Relaxed structures: Fm-3m Cu(111) on Cmcm YBO3(100)

21 cells of Cu(111) on 2 of YBO3(100), with [32-5] along [011]; the film is strained by −0.2% and −0.6% in the plane and +0.3% along its normal. The learned potential PET-MAD placed the film on the substrate, for up to three pairs of terminations. DFT then relaxed up to 6 Å on each side of the interface, with the rest of the substrate held and the rest of the film rigid, and the same atoms of each slab alone.

The interface (B48Cu126O144Y48), relaxed in r2SCAN+rVV10:
366
Lattice="6.5191 8.8158 0 -6.5191 8.8158 0 0 0 48" pbc="T T F"
O 2.041 3.487 7.317
O -2.038 5.329 7.314
O -2.039 7.894 7.314
O 4.48 7.894 7.314
O -4.478 9.738 7.315
O 2.041 9.738 7.315
O 2.041 12.303 7.317
O -2.038 14.145 7.314
Y -0.001 0.001 7.644
Y 0.003 4.41 7.644
Y 0 8.816 7.644
Y 0.003 13.226 7.644
B -1.791 6.612 7.878
B 4.728 6.612 7.878
B -4.728 11.02 7.881
B 1.791 11.02 7.881
O 0.221 2.204 8.056
O -0.218 6.612 8.055
O 0.221 11.02 8.056
O -0.218 15.428 8.055
Y -3.259 4.408 9.112
Y 3.26 4.408 9.112
Y -3.26 8.816 9.109
Y 3.259 8.816 9.109
O -1.216 3.486 9.35
O 1.222 5.336 9.35
O -2.459 6.611 9.256
O 4.06 6.611 9.256
O -1.221 9.743 9.348
O 5.298 9.743 9.348
O -4.058 11.019 9.258
O 2.461 11.019 9.258
O -1.216 12.302 9.35
O 1.222 14.152 9.35
B -0.531 2.205 9.352
B 0.532 6.613 9.353
O -5.302 7.893 9.351
O 1.217 7.893 9.351
B -0.531 11.021 9.352
B 0.532 15.428 9.353
O 0.357 2.203 10.528
O -0.357 6.61 10.528
O 0.357 11.019 10.528
O -0.357 15.426 10.528
B -1.883 6.611 10.654
B 4.636 6.611 10.654
B -4.636 11.019 10.654
B 1.883 11.019 10.654
Y 0 0 11.274
O 2.225 3.446 11.275
Y 0 4.408 11.274
O -2.225 5.369 11.277
O -2.224 7.854 11.276
O 4.295 7.854 11.276
Y 0 8.815 11.274
O -4.295 9.777 11.277
O 2.224 9.777 11.277
O 2.225 12.262 11.275
Y 0.001 13.223 11.274
O -2.225 14.184 11.277
O -1.032 3.455 12.975
Y -3.259 4.408 13.032
Y 3.26 4.408 13.032
O 1.032 5.361 12.975
O -5.487 7.862 12.975
O 1.032 7.862 12.975
Y -3.259 8.816 13.032
Y 3.259 8.816 13.032
O -1.032 9.769 12.975
O 5.487 9.769 12.975
O -1.032 12.27 12.975
O 1.032 14.177 12.975
B -1.392 2.204 13.593
B 1.392 6.612 13.593
B -1.392 11.02 13.593
B 1.392 15.428 13.593
O -3.627 6.612 13.729
O 2.892 6.612 13.729
O -2.892 11.02 13.729
O 3.627 11.02 13.729
Y 0 0 14.959
O -0.766 2.204 14.959
O 2.052 3.472 14.959
Y 0 4.408 14.959
O -2.052 5.343 14.959
B -2.76 6.612 14.959
O 0.766 6.612 14.959
B 3.759 6.612 14.959
O -2.052 7.88 14.959
O 4.467 7.88 14.959
Y 0 8.816 14.959
O -4.467 9.751 14.959
O 2.052 9.751 14.959
B -3.759 11.02 14.959
O -0.766 11.02 14.959
B 2.76 11.02 14.959
O 2.052 12.288 14.959
Y 0 13.224 14.959
O -2.052 14.159 14.959
O 0.766 15.428 14.959
O -3.627 6.612 16.189
O 2.892 6.612 16.189
O -2.892 11.02 16.189
O 3.627 11.02 16.189
B -1.392 2.204 16.325
B 1.392 6.612 16.325
B -1.392 11.02 16.325
B 1.392 15.428 16.325
O -1.032 3.455 16.943
Y -3.259 4.408 16.886
Y 3.26 4.408 16.886
O 1.032 5.361 16.943
O -5.487 7.862 16.943
O 1.032 7.862 16.943
Y -3.259 8.816 16.886
Y 3.259 8.816 16.886
O -1.032 9.769 16.943
O 5.487 9.769 16.943
O -1.032 12.27 16.943
O 1.032 14.177 16.943
O 2.228 3.455 18.629
O -2.228 5.361 18.629
O -2.228 7.862 18.629
O 4.291 7.862 18.629
O -4.291 9.769 18.629
O 2.228 9.769 18.629
O 2.228 12.27 18.629
O -2.228 14.177 18.629
Y 0 0 18.686
Y 0 4.408 18.686
Y 0 8.816 18.686
Y 0 13.224 18.686
B -1.868 6.612 19.247
B 4.651 6.612 19.247
B -4.651 11.02 19.247
B 1.868 11.02 19.247
O 0.368 2.204 19.383
O -0.368 6.612 19.383
O 0.368 11.02 19.383
O -0.368 15.428 19.383
B -0.499 2.204 20.613
O -1.207 3.472 20.613
Y -3.259 4.408 20.613
Y 3.26 4.408 20.613
O 1.207 5.343 20.613
O -2.494 6.612 20.613
B 0.499 6.612 20.613
O 4.026 6.612 20.613
O -5.312 7.88 20.613
O 1.207 7.88 20.613
Y -3.259 8.816 20.613
Y 3.259 8.816 20.613
O -1.207 9.751 20.613
O 5.312 9.751 20.613
O -4.026 11.02 20.613
B -0.499 11.02 20.613
O 2.493 11.02 20.613
O -1.207 12.288 20.613
O 1.207 14.159 20.613
B 0.499 15.428 20.613
O 0.368 2.204 21.844
O -0.368 6.612 21.844
O 0.368 11.02 21.844
O -0.368 15.428 21.844
B -1.868 6.612 21.979
B 4.651 6.612 21.979
B -4.651 11.02 21.979
B 1.868 11.02 21.979
Y 0 0 22.54
Y 0 4.408 22.54
Y 0 8.816 22.54
Y 0 13.224 22.54
O 2.228 3.455 22.597
O -2.228 5.361 22.597
O -2.228 7.862 22.597
O 4.291 7.862 22.597
O -4.291 9.769 22.597
O 2.228 9.769 22.597
O 2.228 12.27 22.597
O -2.228 14.177 22.597
O -1.02 3.452 24.293
Y -3.248 4.403 24.32
Y 3.249 4.413 24.319
O 1.021 5.365 24.292
O -5.471 7.853 24.291
O 1.021 7.865 24.283
Y -3.259 8.816 24.325
Y 3.26 8.817 24.313
O -1.047 9.778 24.291
O 5.5 9.768 24.285
O -1.045 12.272 24.285
O 1.044 14.176 24.286
B -1.366 2.201 24.896
B 1.368 6.616 24.895
B -1.397 11.028 24.9
B 1.398 15.42 24.901
O -3.606 6.604 25.036
O 2.885 6.614 25.01
O -2.912 11.027 25.036
O 3.636 11.019 25.012
B -2.743 6.605 26.249
B 3.758 6.615 26.21
O 4.473 7.875 26.212
O 2.048 9.759 26.214
B -3.774 11.027 26.249
B 2.763 11.019 26.212
O 2.058 12.287 26.237
O -2.055 14.163 26.236
O -0.763 2.194 26.28
O 2.036 3.482 26.266
O -2.034 5.334 26.267
O 0.765 6.624 26.278
O -2.044 7.88 26.269
O -4.474 9.752 26.27
O -0.796 11.033 26.287
O 0.797 15.415 26.288
Y 0 4.408 26.409
Y -0.003 8.839 26.363
Y 0.001 13.224 26.358
Y 0.004 17.611 26.365
O 2.922 6.627 27.447
O 3.599 11.008 27.448
O -3.573 6.597 27.485
O -2.945 11.035 27.485
B -1.408 2.157 27.638
B 1.41 6.66 27.635
B -1.438 11.049 27.65
B 1.44 15.398 27.65
Y 3.262 8.818 28.015
Y 3.245 4.442 28.053
Y -3.259 8.815 28.066
Y 3.278 13.19 28.061
O 1.108 7.95 28.215
O 5.412 9.683 28.218
O -1.119 12.325 28.241
O 1.121 14.123 28.241
O -1.078 3.386 28.297
O 1.078 5.432 28.295
O -5.413 7.829 28.275
O -1.105 9.802 28.275
Cu -5.443 7.635 30.339
Cu 1.117 8.702 30.322
Cu -1.069 9.988 30.342
Cu -1.079 12.568 30.315
Cu 1.092 13.876 30.306
Cu -1.082 2.628 30.41
Cu 1.094 6.179 30.391
Cu 5.402 8.909 30.35
Cu -5.396 10.119 30.548
Cu 1.123 11.297 30.467
Cu -1.113 15.135 30.5
Cu 1.148 3.75 30.566
Cu -1.139 5.065 30.581
Cu -3.262 6.314 30.6
Cu -1.126 7.515 30.557
Cu 3.29 7.522 30.627
Cu 3.206 10.088 30.634
Cu -3.273 11.313 30.573
Cu 3.304 5.021 30.726
Cu 3.207 12.581 30.738
Cu -3.265 8.826 30.76
Cu 0.392 10.031 32.433
Cu 0.402 12.605 32.423
Cu 0.416 15.12 32.436
Cu 0.359 2.522 32.549
Cu 0.392 5.039 32.549
Cu 0.413 7.527 32.473
Cu 4.768 7.577 32.543
Cu -6.138 8.804 32.48
Cu 4.752 10.088 32.51
Cu -1.738 11.322 32.468
Cu -1.777 3.764 32.605
Cu 2.564 3.76 32.642
Cu -1.797 6.3 32.612
Cu 2.537 6.291 32.616
Cu -4.006 7.547 32.623
Cu -1.742 8.83 32.594
Cu 2.535 8.794 32.586
Cu -1.716 13.829 32.567
Cu 2.517 13.874 32.617
Cu -3.973 10.095 32.656
Cu 2.529 11.312 32.657
Cu -0.308 11.329 34.541
Cu -0.329 1.243 34.584
Cu 1.828 2.519 34.633
Cu -0.324 3.779 34.614
Cu -2.506 5.033 34.617
Cu 1.844 5.033 34.633
Cu -0.319 6.303 34.597
Cu 4.036 6.29 34.585
Cu -2.503 7.567 34.612
Cu 1.84 7.55 34.621
Cu -4.691 8.816 34.625
Cu -0.307 8.809 34.586
Cu 4.024 8.811 34.585
Cu -2.481 10.089 34.61
Cu 1.829 10.056 34.614
Cu 4.025 11.317 34.619
Cu -2.473 12.581 34.6
Cu 1.831 12.589 34.617
Cu -0.3 13.849 34.576
Cu 1.83 15.112 34.631
Cu -0.315 16.357 34.574
Cu -1.044 2.514 36.654
Cu 1.129 3.774 36.654
Cu -1.044 5.033 36.654
Cu 3.302 5.033 36.654
Cu -3.217 6.292 36.654
Cu 1.129 6.292 36.654
Cu -5.39 7.552 36.654
Cu -1.044 7.552 36.654
Cu 3.302 7.552 36.654
Cu -3.217 8.811 36.654
Cu 1.129 8.811 36.654
Cu 5.475 8.811 36.654
Cu -5.39 10.071 36.654
Cu -1.044 10.071 36.654
Cu 3.302 10.071 36.654
Cu -3.217 11.33 36.654
Cu 1.129 11.33 36.654
Cu -1.044 12.589 36.654
Cu 3.302 12.589 36.654
Cu 1.129 13.849 36.654
Cu -1.044 15.108 36.654
Cu 0.404 2.508 38.692
Cu -1.769 3.767 38.692
Cu 2.577 3.767 38.692
Cu 0.404 5.026 38.692
Cu -1.769 6.286 38.692
Cu 2.577 6.286 38.692
Cu -3.942 7.545 38.692
Cu 0.404 7.545 38.692
Cu 4.75 7.545 38.692
Cu -6.115 8.805 38.692
Cu -1.769 8.805 38.692
Cu 2.577 8.805 38.692
Cu -3.942 10.064 38.692
Cu 0.404 10.064 38.692
Cu 4.75 10.064 38.692
Cu -1.769 11.323 38.692
Cu 2.577 11.323 38.692
Cu 0.404 12.583 38.692
Cu -1.769 13.842 38.692
Cu 2.577 13.842 38.692
Cu 0.404 15.102 38.692
Cu -0.317 1.249 40.725
Cu 1.856 2.508 40.725
Cu -0.317 3.767 40.725
Cu -2.49 5.027 40.725
Cu 1.856 5.027 40.725
Cu -0.317 6.286 40.725
Cu 4.029 6.286 40.725
Cu -2.49 7.546 40.725
Cu 1.856 7.546 40.725
Cu -4.663 8.805 40.725
Cu -0.317 8.805 40.725
Cu 4.029 8.805 40.725
Cu -2.49 10.064 40.725
Cu 1.856 10.064 40.725
Cu -0.317 11.324 40.725
Cu 4.029 11.324 40.725
Cu -2.49 12.583 40.725
Cu 1.856 12.583 40.725
Cu -0.317 13.843 40.725
Cu 1.856 15.102 40.725
Cu -0.317 16.361 40.725

The strained slab of Fm-3m Cu(111) alone (Cu126), relaxed in r2SCAN+rVV10:
126
Lattice="6.5191 8.8158 0 -6.5191 8.8158 0 0 0 24" pbc="T T F"
Cu -1.051 2.515 6.911
Cu 1.122 3.775 6.911
Cu -1.051 5.034 6.911
Cu 3.295 5.034 6.911
Cu -3.224 6.294 6.911
Cu 1.122 6.293 6.911
Cu -5.397 7.553 6.911
Cu -1.051 7.553 6.911
Cu 3.295 7.553 6.911
Cu -3.224 8.812 6.911
Cu 1.122 8.812 6.911
Cu 5.468 8.812 6.911
Cu -5.397 10.072 6.911
Cu -1.051 10.072 6.911
Cu 3.295 10.072 6.911
Cu -3.224 11.331 6.911
Cu 1.122 11.331 6.911
Cu -1.051 12.591 6.911
Cu 3.295 12.591 6.911
Cu 1.122 13.85 6.911
Cu -1.051 15.109 6.911
Cu 0.4 2.515 8.944
Cu -1.773 3.774 8.944
Cu 2.573 3.774 8.944
Cu 0.4 5.034 8.944
Cu -1.773 6.293 8.944
Cu 2.573 6.293 8.944
Cu -3.946 7.553 8.944
Cu 0.4 7.553 8.944
Cu 4.746 7.552 8.944
Cu -6.119 8.812 8.944
Cu -1.773 8.812 8.944
Cu 2.573 8.812 8.944
Cu -3.946 10.071 8.944
Cu 0.4 10.071 8.944
Cu 4.746 10.071 8.944
Cu -1.773 11.331 8.944
Cu 2.573 11.331 8.944
Cu 0.4 12.59 8.944
Cu -1.773 13.85 8.944
Cu 2.573 13.85 8.944
Cu 0.4 15.109 8.944
Cu -0.321 1.255 10.98
Cu 1.852 2.515 10.98
Cu -0.321 3.774 10.98
Cu -2.494 5.034 10.98
Cu 1.852 5.034 10.98
Cu -0.321 6.293 10.98
Cu 4.025 6.293 10.98
Cu -2.494 7.552 10.98
Cu 1.852 7.552 10.98
Cu -4.667 8.812 10.98
Cu -0.321 8.812 10.98
Cu 4.025 8.812 10.98
Cu -2.494 10.071 10.98
Cu 1.852 10.071 10.98
Cu -0.321 11.331 10.98
Cu 4.025 11.331 10.98
Cu -2.494 12.59 10.98
Cu 1.852 12.59 10.98
Cu -0.321 13.849 10.98
Cu 1.852 15.109 10.98
Cu -0.321 16.368 10.98
Cu -1.039 2.516 13.018
Cu 1.134 3.775 13.018
Cu -1.039 5.034 13.018
Cu 3.307 5.034 13.018
Cu -3.212 6.294 13.018
Cu 1.134 6.294 13.018
Cu -5.385 7.553 13.018
Cu -1.039 7.553 13.018
Cu 3.307 7.553 13.018
Cu -3.212 8.813 13.018
Cu 1.134 8.813 13.018
Cu 5.48 8.813 13.018
Cu -5.385 10.072 13.018
Cu -1.039 10.072 13.018
Cu 3.307 10.072 13.018
Cu -3.212 11.331 13.018
Cu 1.134 11.331 13.018
Cu -1.039 12.591 13.018
Cu 3.307 12.591 13.018
Cu 1.134 13.85 13.018
Cu -1.039 15.11 13.018
Cu 0.408 2.509 15.055
Cu -1.764 3.768 15.055
Cu 2.581 3.768 15.055
Cu 0.409 5.028 15.055
Cu -1.764 6.287 15.055
Cu 2.581 6.287 15.055
Cu -3.938 7.547 15.055
Cu 0.408 7.547 15.055
Cu 4.755 7.547 15.055
Cu -6.111 8.806 15.055
Cu -1.764 8.806 15.055
Cu 2.582 8.806 15.055
Cu -3.937 10.065 15.055
Cu 0.408 10.065 15.055
Cu 4.755 10.065 15.055
Cu -1.764 11.325 15.055
Cu 2.581 11.325 15.055
Cu 0.409 12.584 15.055
Cu -1.765 13.844 15.055
Cu 2.581 13.844 15.055
Cu 0.408 15.103 15.055
Cu -0.313 1.25 17.089
Cu -0.313 3.769 17.089
Cu -2.486 5.028 17.089
Cu 1.86 5.028 17.089
Cu -0.313 6.288 17.089
Cu 4.033 6.288 17.089
Cu -2.486 7.547 17.089
Cu 1.86 7.547 17.089
Cu -4.659 8.806 17.089
Cu -0.313 8.806 17.089
Cu 4.033 8.806 17.089
Cu -2.486 10.066 17.089
Cu 1.86 10.066 17.089
Cu -4.659 11.325 17.089
Cu -0.313 11.325 17.089
Cu 4.033 11.325 17.089
Cu -2.486 12.585 17.089
Cu 1.86 12.585 17.089
Cu -0.313 13.844 17.089
Cu 1.86 15.103 17.089
Cu -0.313 16.363 17.089
